Relaxed surfaces of Y2Cu3 (Cmcm)

Miller indices refer to the conventional cell with roughly a = 3.7 Å, b = 25.4 Å, c = 4.3 Å. A slab's termination, or an adsorbate's site, needn't be the most stable one. Unless it was free, the lattice is the bulk crystal's, which may come from another functional.

A (010) slab (6 Cu and 4 Y atoms), relaxed in r2SCAN:
10
Lattice="3.6509 0 0 0 4.2039 0 0 0 25.647" pbc="T T F"
Y 0 3.153 7.687
Cu 1.825 1.051 8.523
Cu 1.825 3.153 9.83
Y 0 1.051 11.024
Cu 1.825 3.153 12.237
Cu 1.825 1.051 13.41
Y 0 3.153 14.623
Cu 1.825 1.051 15.817
Cu 1.825 3.153 17.124
Y 0 1.051 17.96

A (010) slab with H added as an adsorbate (24 Cu, 1 H and 16 Y atoms), relaxed in r2SCAN with the first 20 atoms held:
41
Lattice="0 8.4078 0 -7.3017 -4.2039 0 0 0 25.647" pbc="T T F"
Y -3.651 -1.051 6.437
Y -3.651 3.153 6.437
Y 0 3.153 6.437
Y 0 7.357 6.437
Cu -5.476 -3.153 7.273
Cu -5.476 1.051 7.273
Cu -1.825 1.051 7.273
Cu -1.825 5.255 7.273
Cu -5.476 -1.051 8.58
Cu -1.825 -1.051 8.58
Cu -5.476 3.153 8.58
Cu -1.825 3.153 8.58
Y -3.651 1.051 9.774
Y 0 1.051 9.774
Y -3.651 5.255 9.774
Y 0 5.255 9.774
Cu -5.476 -1.051 10.987
Cu -1.825 -1.051 10.987
Cu -5.476 3.153 10.987
Cu -1.825 3.153 10.987
Cu -1.825 1.051 12.134
Cu -5.487 -3.153 12.151
Cu -5.466 1.051 12.151
Cu -1.825 5.254 12.162
Y -3.642 -1.071 13.373
Y -3.648 3.167 13.364
Y -0.003 3.167 13.364
Y -0.009 7.337 13.373
Cu -5.452 1.032 14.542
Cu -1.825 1.031 14.512
Cu -5.5 5.236 14.542
Cu -1.825 5.283 14.58
Cu -5.414 -1.083 15.835
Cu -5.539 3.121 15.835
Cu -1.825 3.133 15.806
Cu -1.825 7.344 15.914
Y -7.265 0.937 16.662
Y -3.621 1.049 16.678
Y -0.03 1.049 16.678
Y -3.687 5.141 16.662
H -1.825 -0.279 17.397

A (010) slab with H added as an adsorbate (24 Cu, 1 H and 16 Y atoms), relaxed in r2SCAN with the first 20 atoms held:
41
Lattice="0 8.4078 0 -7.3017 -4.2039 0 0 0 25.647" pbc="T T F"
Y -3.651 -1.051 6.437
Y -3.651 3.153 6.437
Y 0 3.153 6.437
Y 0 7.357 6.437
Cu -5.476 -3.153 7.273
Cu -5.476 1.051 7.273
Cu -1.825 1.051 7.273
Cu -1.825 5.255 7.273
Cu -5.476 -1.051 8.58
Cu -1.825 -1.051 8.58
Cu -5.476 3.153 8.58
Cu -1.825 3.153 8.58
Y -3.651 1.051 9.774
Y 0 1.051 9.774
Y -3.651 5.255 9.774
Y 0 5.255 9.774
Cu -5.476 -1.051 10.987
Cu -1.825 -1.051 10.987
Cu -5.476 3.153 10.987
Cu -1.825 3.153 10.987
Cu -5.473 1.052 12.15
Cu -5.473 5.254 12.15
Cu -1.825 1.048 12.155
Cu -1.825 5.257 12.155
Y -7.293 -1.051 13.349
Y -3.662 -1.051 13.391
Y -7.292 3.153 13.374
Y -3.652 3.153 13.359
Cu -5.478 -3.146 14.55
Cu -5.478 1.044 14.55
Cu -1.799 1.044 14.547
Cu -1.799 5.262 14.547
Cu -5.498 3.153 15.847
Cu -1.81 3.153 15.805
Cu -5.448 -1.051 15.865
Cu -1.83 -1.051 15.86
Y -3.627 1.094 16.649
Y -3.627 5.212 16.649
Y -7.285 -3.113 16.69
Y -7.285 1.011 16.69
H -5.95 -1.051 17.424

A (010) slab with H added as an adsorbate (24 Cu, 1 H and 16 Y atoms), relaxed in r2SCAN with the first 20 atoms held:
41
Lattice="0 8.4078 0 -7.3017 -4.2039 0 0 0 25.647" pbc="T T F"
Y -3.651 -1.051 6.437
Y -3.651 3.153 6.437
Y 0 3.153 6.437
Y 0 7.357 6.437
Cu -5.476 -3.153 7.273
Cu -5.476 1.051 7.273
Cu -1.825 1.051 7.273
Cu -1.825 5.255 7.273
Cu -5.476 -1.051 8.58
Cu -1.825 -1.051 8.58
Cu -5.476 3.153 8.58
Cu -1.825 3.153 8.58
Y -3.651 1.051 9.774
Y 0 1.051 9.774
Y -3.651 5.255 9.774
Y 0 5.255 9.774
Cu -5.476 -1.051 10.987
Cu -1.825 -1.051 10.987
Cu -5.476 3.153 10.987
Cu -1.825 3.153 10.987
Cu -5.476 -3.153 12.15
Cu -5.476 1.051 12.137
Cu -1.812 1.051 12.165
Cu -1.839 5.255 12.165
Y -3.64 -1.038 13.364
Y -3.64 3.14 13.364
Y -0.011 3.166 13.364
Y -0.011 7.344 13.364
Cu -5.476 -3.153 14.538
Cu -5.476 1.051 14.516
Cu -1.762 1.051 14.571
Cu -1.889 5.255 14.571
Cu -5.476 -1.03 15.746
Cu -5.476 3.132 15.746
Cu -1.825 -1.051 15.866
Cu -1.825 3.153 15.866
Y -3.627 1.051 16.635
Y -0.024 5.255 16.635
Y -7.195 -3.153 16.803
Y -3.757 5.255 16.803
H -5.476 -3.153 18.131

A (010) slab with CO added as an adsorbate (1 C, 24 Cu, 1 O and 16 Y atoms), relaxed in r2SCAN with the first 20 atoms held:
42
Lattice="0 8.4078 0 -7.3017 -4.2039 0 0 0 25.647" pbc="T T F"
Y -3.651 -1.051 6.437
Y -3.651 3.153 6.437
Y 0 3.153 6.437
Y 0 7.357 6.437
Cu -5.476 -3.153 7.273
Cu -5.476 1.051 7.273
Cu -1.825 1.051 7.273
Cu -1.825 5.255 7.273
Cu -5.476 -1.051 8.58
Cu -1.825 -1.051 8.58
Cu -5.476 3.153 8.58
Cu -1.825 3.153 8.58
Y -3.651 1.051 9.774
Y 0 1.051 9.774
Y -3.651 5.255 9.774
Y 0 5.255 9.774
Cu -5.476 -1.051 10.987
Cu -1.825 -1.051 10.987
Cu -5.476 3.153 10.987
Cu -1.825 3.153 10.987
Cu -5.482 -3.15 12.123
Cu -5.485 1.051 12.144
Cu -1.821 1.052 12.2
Cu -1.821 5.257 12.199
Y -3.641 -1.035 13.314
Y -0.02 3.166 13.318
Y -3.639 3.153 13.385
Y -0.018 7.368 13.395
Cu -5.494 1.148 14.532
Cu -5.482 5.204 14.492
Cu -1.836 1.066 14.644
Cu -1.809 5.274 14.638
Cu -5.472 -1.033 15.478
Cu -5.496 3.19 15.848
Cu -1.992 3.179 15.896
Cu -1.711 7.38 15.918
Y -7.199 -2.886 16.805
Y -3.776 0.908 16.848
Y -3.757 5.448 16.756
Y -7.215 0.867 16.896
C -5.648 -1.101 17.419
O -5.447 0.115 18.087

A (010) slab (24 Cu and 16 Y atoms), relaxed in r2SCAN with the first 20 atoms held:
40
Lattice="0 8.4078 0 -7.3017 -4.2039 0 0 0 25.647" pbc="T T F"
Y -3.651 -1.051 6.437
Y -3.651 3.153 6.437
Y 0 3.153 6.437
Y 0 7.357 6.437
Cu -5.476 -3.153 7.273
Cu -5.476 1.051 7.273
Cu -1.825 1.051 7.273
Cu -1.825 5.255 7.273
Cu -5.476 -1.051 8.58
Cu -1.825 -1.051 8.58
Cu -5.476 3.153 8.58
Cu -1.825 3.153 8.58
Y -3.651 1.051 9.774
Y 0 1.051 9.774
Y -3.651 5.255 9.774
Y 0 5.255 9.774
Cu -5.476 -1.051 10.987
Cu -1.825 -1.051 10.987
Cu -5.476 3.153 10.987
Cu -1.825 3.153 10.987
Cu -5.476 -3.152 12.151
Cu -5.476 1.05 12.152
Cu -1.824 1.052 12.153
Cu -1.824 5.255 12.152
Y -3.647 -1.051 13.365
Y -7.299 3.156 13.362
Y -3.649 3.154 13.365
Y 0 3.154 13.364
Cu -5.481 -3.146 14.546
Cu -5.481 1.048 14.546
Cu -1.815 1.055 14.549
Cu -1.815 5.256 14.547
Cu -5.476 -1.047 15.827
Cu -1.822 -1.048 15.836
Cu -5.479 3.155 15.829
Cu -1.81 3.156 15.845
Y -7.296 -3.153 16.679
Y -7.299 1.06 16.674
Y -3.646 1.061 16.663
Y -3.647 5.25 16.667

A (010) slab with Cl added as an adsorbate (1 Cl, 24 Cu and 16 Y atoms), relaxed in r2SCAN with the first 20 atoms held:
41
Lattice="0 8.4078 0 -7.3017 -4.2039 0 0 0 25.647" pbc="T T F"
Y -3.651 -1.051 6.437
Y -3.651 3.153 6.437
Y 0 3.153 6.437
Y 0 7.357 6.437
Cu -5.476 -3.153 7.273
Cu -5.476 1.051 7.273
Cu -1.825 1.051 7.273
Cu -1.825 5.255 7.273
Cu -5.476 -1.051 8.58
Cu -1.825 -1.051 8.58
Cu -5.476 3.153 8.58
Cu -1.825 3.153 8.58
Y -3.651 1.051 9.774
Y 0 1.051 9.774
Y -3.651 5.255 9.774
Y 0 5.255 9.774
Cu -5.476 -1.051 10.987
Cu -1.825 -1.051 10.987
Cu -5.476 3.153 10.987
Cu -1.825 3.153 10.987
Cu -1.826 1.051 12.137
Cu -5.49 1.051 12.157
Cu -5.462 5.255 12.157
Cu -1.825 5.255 12.164
Y -7.286 -1.064 13.358
Y -3.666 -1.037 13.358
Y -3.666 3.14 13.358
Y -7.286 3.166 13.358
Cu -1.825 1.052 14.515
Cu -5.528 1.051 14.554
Cu -5.427 5.255 14.554
Cu -1.824 5.255 14.556
Cu -1.825 -1.037 15.713
Cu -1.825 3.14 15.715
Cu -5.476 -1.051 15.851
Cu -5.478 3.154 15.851
Y -7.267 -3.151 16.625
Y -3.687 1.053 16.624
Y -3.61 5.255 16.786
Y -0.04 5.255 16.79
Cl -1.827 5.265 18.822

A (010) slab with Cl added as an adsorbate (1 Cl, 24 Cu and 16 Y atoms), relaxed in r2SCAN with the first 20 atoms held:
41
Lattice="0 8.4078 0 -7.3017 -4.2039 0 0 0 25.647" pbc="T T F"
Y -3.651 -1.051 6.437
Y -3.651 3.153 6.437
Y 0 3.153 6.437
Y 0 7.357 6.437
Cu -5.476 -3.153 7.273
Cu -5.476 1.051 7.273
Cu -1.825 1.051 7.273
Cu -1.825 5.255 7.273
Cu -5.476 -1.051 8.58
Cu -1.825 -1.051 8.58
Cu -5.476 3.153 8.58
Cu -1.825 3.153 8.58
Y -3.651 1.051 9.774
Y 0 1.051 9.774
Y -3.651 5.255 9.774
Y 0 5.255 9.774
Cu -5.476 -1.051 10.987
Cu -1.825 -1.051 10.987
Cu -5.476 3.153 10.987
Cu -1.825 3.153 10.987
Cu -5.476 1.051 12.149
Cu -1.826 5.255 12.149
Cu -5.491 -3.153 12.163
Cu -1.811 1.051 12.163
Y -3.651 -1.051 13.351
Y -3.651 3.153 13.351
Y 0 3.165 13.366
Y 0 7.345 13.366
Cu -5.483 1.051 14.54
Cu -1.819 5.255 14.54
Cu -5.497 -3.153 14.556
Cu -1.805 1.051 14.556
Cu -5.476 -1.05 15.793
Cu -5.476 3.152 15.793
Cu -1.825 3.154 15.793
Cu -1.825 7.355 15.793
Y -3.647 1.051 16.656
Y -3.655 5.255 16.656
Y 0 5.255 16.677
Y 0 1.051 16.862
Cl 0 1.051 19.362

A (010) slab with OH added as an adsorbate (24 Cu, 1 H, 1 O and 16 Y atoms), relaxed in r2SCAN with the first 20 atoms held:
42
Lattice="0 8.4078 0 -7.3017 -4.2039 0 0 0 25.647" pbc="T T F"
Y -3.651 -1.051 6.437
Y -3.651 3.153 6.437
Y 0 3.153 6.437
Y 0 7.357 6.437
Cu -5.476 -3.153 7.273
Cu -5.476 1.051 7.273
Cu -1.825 1.051 7.273
Cu -1.825 5.255 7.273
Cu -5.476 -1.051 8.58
Cu -1.825 -1.051 8.58
Cu -5.476 3.153 8.58
Cu -1.825 3.153 8.58
Y -3.651 1.051 9.774
Y 0 1.051 9.774
Y -3.651 5.255 9.774
Y 0 5.255 9.774
Cu -5.476 -1.051 10.987
Cu -1.825 -1.051 10.987
Cu -5.476 3.153 10.987
Cu -1.825 3.153 10.987
Cu -1.825 1.052 12.133
Cu -5.494 1.052 12.161
Cu -5.459 5.256 12.161
Cu -1.825 5.254 12.157
Y -7.283 -1.061 13.36
Y -3.665 -1.032 13.36
Y -3.67 3.143 13.36
Y -7.288 3.172 13.36
Cu -1.825 1.069 14.507
Cu -1.825 5.27 14.546
Cu -5.534 1.055 14.564
Cu -5.418 5.259 14.564
Cu -1.825 -1.003 15.705
Cu -1.825 3.149 15.71
Cu -5.445 -1.045 15.864
Cu -5.507 3.158 15.864
Y -7.264 -3.114 16.624
Y -3.689 1.09 16.624
Y -3.558 5.248 16.821
Y -0.093 5.248 16.821
O -1.825 5.397 18.259
H -1.825 6.122 18.895
